Relaxed surfaces of RbMnAs (P4/nmm)

Miller indices refer to the conventional cell with roughly a = 4.4 Å, c = 8.1 Å. A slab's termination, or an adsorbate's site, needn't be the most stable one. Unless it was free, the lattice is the bulk crystal's, which may come from another functional.

A (001) slab (4 As, 4 Mn and 4 Rb atoms), relaxed in r2SCAN+rVV10:
12
Lattice="4.3819 0 0 0 4.3819 0 0 0 29.8298" pbc="T T F"
Rb 1.095 1.095 7.933
As 3.286 3.286 9.46
Mn 3.286 1.095 10.853
Mn 1.095 3.286 10.853
As 1.095 1.095 12.257
Rb 3.286 3.286 13.738
Rb 1.095 1.095 16.092
As 3.286 3.286 17.573
Mn 3.286 1.095 18.977
Mn 1.095 3.286 18.977
As 1.095 1.095 20.37
Rb 3.286 3.286 21.897
